Relaxed structures from a DFT study of these cases:
- Mo (Im-3m)
- pseudomorphic Mo on bare TiN(111), ending in Ti

They can include metastable forms and reference structures, such as a clean host or a free molecule. Learned potentials proposed many of the starting structures, and made any amorphous part.

Whole layers (MoN3OTi4), relaxed in r2SCAN+rVV10 with the first 4 atoms held:
9
Lattice="2.5869 -1.4935 0 0 2.9871 0 0 0 30.2" pbc="T T F"
O 0 0 2
Ti 1.725 0 2.95
N 0.862 1.494 4.169
Ti 0 0 5.389
N 1.726 0.002 6.626
Ti 0.865 1.497 7.861
N 0 0 9.051
Ti 1.731 0.01 10.255
Mo 2.325 1.039 12.513

Whole layers (MoN3OTi4), relaxed in r2SCAN+rVV10 with the first 4 atoms held:
9
Lattice="2.5869 -1.4935 0 0 2.9871 0 0 0 30.2" pbc="T T F"
O 0 0 2
Ti 1.725 0 2.95
N 0.862 1.494 4.169
Ti 0 0 5.389
N 1.725 0 6.62
Ti 0.862 1.494 7.855
N 0 0 9.074
Ti 1.725 0 10.212
Mo 1.725 0 12.677

Whole layers (MoN3OTi4), relaxed in r2SCAN+rVV10 with the first 4 atoms held:
9
Lattice="2.5869 -1.4935 0 0 2.9871 0 0 0 30.2" pbc="T T F"
O 0 0 2
Ti 1.725 0 2.95
N 0.862 1.494 4.169
Ti 0 0 5.389
N 1.72 0.009 6.623
Ti 0.847 1.519 7.839
N 2.582 -1.485 9.042
Ti 1.741 -0.028 10.266
Mo 0.547 2.04 12.444

Whole layers (MoN3OTi4), relaxed in PBEsol with the first 4 atoms held:
9
Lattice="2.5869 -1.4935 0 0 2.9871 0 0 0 30.2" pbc="T T F"
O 0 0 2
Ti 1.725 0 2.95
N 0.862 1.494 4.169
Ti 0 0 5.389
N 1.72 0.007 6.609
Ti 0.85 1.515 7.813
N 2.583 -1.487 9.018
Ti 1.74 -0.026 10.209
Mo 0.554 2.027 12.383

Whole layers (MoN3OTi4), relaxed in rev-vdW-DF2 with the first 4 atoms held:
9
Lattice="2.5869 -1.4935 0 0 2.9871 0 0 0 30.2" pbc="T T F"
O 0 0 2
Ti 1.725 0 2.95
N 0.862 1.494 4.169
Ti 0 0 5.389
N 1.72 0.007 6.626
Ti 0.85 1.516 7.842
N 2.583 -1.486 9.057
Ti 1.74 -0.026 10.267
Mo 0.551 2.032 12.455

Whole layers (MoN3OTi4), relaxed in RPBE with the first 4 atoms held:
9
Lattice="2.5869 -1.4935 0 0 2.9871 0 0 0 30.2" pbc="T T F"
O 0 0 2
Ti 1.725 0 2.95
N 0.862 1.494 4.169
Ti 0 0 5.389
N 1.72 0.008 6.656
Ti 0.849 1.516 7.893
N 2.582 -1.485 9.128
Ti 1.739 -0.024 10.352
Mo 0.569 2.001 12.587

Whole layers (Mo2N3OTi4), relaxed in r2SCAN+rVV10 with the first 4 atoms held:
10
Lattice="2.5869 -1.4935 0 0 2.9871 0 0 0 30.2" pbc="T T F"
O 0 0 2
Ti 1.725 0 2.95
N 0.862 1.494 4.169
Ti 0 0 5.389
N 1.723 0.003 6.626
Ti 0.856 1.505 7.849
N 2.584 -1.488 9.055
Ti 1.735 -0.018 10.244
Mo 0.576 1.989 12.528
Mo 1.894 -0.293 14.46

Whole layers (Mo2N3OTi4), relaxed in r2SCAN+rVV10 with the first 4 atoms held:
10
Lattice="2.5869 -1.4935 0 0 2.9871 0 0 0 30.2" pbc="T T F"
O 0 0 2
Ti 1.725 0 2.95
N 0.862 1.494 4.169
Ti 0 0 5.389
N 1.723 -0.003 6.626
Ti 0.855 1.481 7.849
N 2.583 1.487 9.055
Ti 1.734 0.017 10.244
Mo 0.571 0.989 12.527
Mo 1.889 0.284 14.46

Whole layers (Mo2N3OTi4), relaxed in r2SCAN+rVV10 with the first 4 atoms held:
10
Lattice="2.5869 -1.4935 0 0 2.9871 0 0 0 30.2" pbc="T T F"
O 0 0 2
Ti 1.725 0 2.95
N 0.862 1.494 4.169
Ti 0 0 5.389
N 1.724 -0.001 6.619
Ti 0.864 1.497 7.864
N 2.586 1.492 9.054
Ti 1.72 -0.008 10.233
Mo 2.439 1.237 12.541
Mo 0.483 0.836 14.501

Whole layers (Mo2N3OTi4), relaxed in r2SCAN+rVV10 with the first 4 atoms held:
10
Lattice="2.5869 -1.4935 0 0 2.9871 0 0 0 30.2" pbc="T T F"
O 0 0 2
Ti 1.725 0 2.95
N 0.862 1.494 4.169
Ti 0 0 5.389
N 1.725 0 6.619
Ti 0.862 1.495 7.839
N 0.002 2.983 9.062
Ti 1.726 -0.003 10.242
Mo 0.948 1.346 12.506
Mo 0.281 2.5 14.444

Whole layers (Mo2N3OTi4), relaxed in r2SCAN+rVV10 with the first 4 atoms held:
10
Lattice="2.5869 -1.4935 0 0 2.9871 0 0 0 30.2" pbc="T T F"
O 0 0 2
Ti 1.725 0 2.95
N 0.862 1.494 4.169
Ti 0 0 5.389
N 1.726 -0.002 6.622
Ti 0.864 1.49 7.875
N 0 0 9.067
Ti 1.728 -0.006 10.231
Mo 2.494 -1.332 12.628
Mo 1.207 0.897 14.532

Whole layers (Mo2N3OTi4), relaxed in PBEsol with the first 4 atoms held:
10
Lattice="2.5869 -1.4935 0 0 2.9871 0 0 0 30.2" pbc="T T F"
O 0 0 2
Ti 1.725 0 2.95
N 0.862 1.494 4.169
Ti 0 0 5.389
N 1.724 -0.002 6.613
Ti 0.857 1.485 7.827
N 2.585 1.49 9.032
Ti 1.734 0.016 10.192
Mo 0.572 0.992 12.467
Mo 1.893 0.291 14.379

Whole layers (Mo2N3OTi4), relaxed in rev-vdW-DF2 with the first 4 atoms held:
10
Lattice="2.5869 -1.4935 0 0 2.9871 0 0 0 30.2" pbc="T T F"
O 0 0 2
Ti 1.725 0 2.95
N 0.862 1.494 4.169
Ti 0 0 5.389
N 1.723 -0.002 6.629
Ti 0.856 1.483 7.854
N 2.584 1.489 9.069
Ti 1.734 0.016 10.249
Mo 0.581 1.006 12.533
Mo 1.901 0.307 14.474

Whole layers (Mo2N3OTi4), relaxed in RPBE with the first 4 atoms held:
10
Lattice="2.5869 -1.4935 0 0 2.9871 0 0 0 30.2" pbc="T T F"
O 0 0 2
Ti 1.725 0 2.95
N 0.862 1.494 4.169
Ti 0 0 5.389
N 1.722 -0.004 6.659
Ti 0.854 1.48 7.903
N 2.583 1.486 9.136
Ti 1.733 0.014 10.335
Mo 0.591 1.024 12.671
Mo 1.908 0.318 14.636

Whole layers (Mo3N3OTi4), relaxed in r2SCAN+rVV10 with the first 4 atoms held:
11
Lattice="2.5869 -1.4935 0 0 2.9871 0 0 0 30.2" pbc="T T F"
O 0 0 2
Ti 1.725 0 2.95
N 0.862 1.494 4.169
Ti 0 0 5.389
N 1.732 0.001 6.619
Ti 0.882 1.496 7.848
N 0.007 0.001 9.042
Ti 1.707 0.002 10.25
Mo 1.548 1.477 12.451
Mo 1.448 -0.032 14.645
Mo 0.149 2.204 16.604

Whole layers (Mo3N3OTi4), relaxed in r2SCAN+rVV10 with the first 4 atoms held:
11
Lattice="2.5869 -1.4935 0 0 2.9871 0 0 0 30.2" pbc="T T F"
O 0 0 2
Ti 1.725 0 2.95
N 0.862 1.494 4.169
Ti 0 0 5.389
N 1.72 -0.006 6.619
Ti 0.85 1.477 7.848
N 2.582 1.487 9.042
Ti 1.731 0.016 10.25
Mo 0.531 0.889 12.451
Mo 1.89 0.222 14.645
Mo 0.605 2.464 16.604

Whole layers (Mo3N3OTi4), relaxed in r2SCAN+rVV10 with the first 4 atoms held:
11
Lattice="2.5869 -1.4935 0 0 2.9871 0 0 0 30.2" pbc="T T F"
O 0 0 2
Ti 1.725 0 2.95
N 0.862 1.494 4.169
Ti 0 0 5.389
N 1.721 -0.006 6.623
Ti 0.852 1.476 7.847
N 2.583 1.486 9.051
Ti 1.733 0.014 10.246
Mo 0.536 0.926 12.485
Mo 1.859 0.23 14.659
Mo 0.575 0.992 16.628

Whole layers (Mo3N3OTi4), relaxed in r2SCAN+rVV10 with the first 4 atoms held:
11
Lattice="2.5869 -1.4935 0 0 2.9871 0 0 0 30.2" pbc="T T F"
O 0 0 2
Ti 1.725 0 2.95
N 0.862 1.494 4.169
Ti 0 0 5.389
N 1.732 0 6.623
Ti 0.883 1.493 7.847
N 0.008 -0.001 9.051
Ti 1.708 -0.001 10.246
Mo 1.512 1.492 12.484
Mo 1.45 -0.002 14.659
Mo 1.431 1.491 16.628

Whole layers (Mo3N3OTi4), relaxed in r2SCAN+rVV10 with the first 4 atoms held:
11
Lattice="2.5869 -1.4935 0 0 2.9871 0 0 0 30.2" pbc="T T F"
O 0 0 2
Ti 1.725 0 2.95
N 0.862 1.494 4.169
Ti 0 0 5.389
N 1.721 0.006 6.623
Ti 0.852 1.511 7.847
N 2.582 -1.486 9.05
Ti 1.731 -0.014 10.246
Mo 0.533 2.06 12.484
Mo 1.856 -0.233 14.658
Mo 0.572 1.991 16.628

Whole layers (Mo3N3OTi4), relaxed in r2SCAN+rVV10 with the first 4 atoms held:
11
Lattice="2.5869 -1.4935 0 0 2.9871 0 0 0 30.2" pbc="T T F"
O 0 0 2
Ti 1.725 0 2.95
N 0.862 1.494 4.169
Ti 0 0 5.389
N 1.72 0.006 6.619
Ti 0.851 1.509 7.848
N 2.582 -1.488 9.042
Ti 1.731 -0.017 10.25
Mo 0.53 2.095 12.451
Mo 1.885 -0.223 14.645
Mo 0.597 0.52 16.604

Whole layers (Mo3N3OTi4), relaxed in PBEsol with the first 4 atoms held:
11
Lattice="2.5869 -1.4935 0 0 2.9871 0 0 0 30.2" pbc="T T F"
O 0 0 2
Ti 1.725 0 2.95
N 0.862 1.494 4.169
Ti 0 0 5.389
N 1.722 -0.005 6.61
Ti 0.854 1.479 7.824
N 2.583 1.488 9.028
Ti 1.732 0.013 10.193
Mo 0.544 0.942 12.43
Mo 1.873 0.256 14.581
Mo 0.592 1.025 16.537

Whole layers (Mo3N3OTi4), relaxed in rev-vdW-DF2 with the first 4 atoms held:
11
Lattice="2.5869 -1.4935 0 0 2.9871 0 0 0 30.2" pbc="T T F"
O 0 0 2
Ti 1.725 0 2.95
N 0.862 1.494 4.169
Ti 0 0 5.389
N 1.722 -0.005 6.627
Ti 0.854 1.479 7.853
N 2.584 1.488 9.066
Ti 1.732 0.013 10.251
Mo 0.54 0.935 12.499
Mo 1.867 0.246 14.674
Mo 0.585 1.012 16.657

Whole layers (Mo3N3OTi4), relaxed in RPBE with the first 4 atoms held:
11
Lattice="2.5869 -1.4935 0 0 2.9871 0 0 0 30.2" pbc="T T F"
O 0 0 2
Ti 1.725 0 2.95
N 0.862 1.494 4.169
Ti 0 0 5.389
N 1.722 -0.005 6.657
Ti 0.854 1.48 7.903
N 2.584 1.488 9.136
Ti 1.732 0.012 10.338
Mo 0.556 0.962 12.638
Mo 1.883 0.274 14.85
Mo 0.599 1.037 16.856
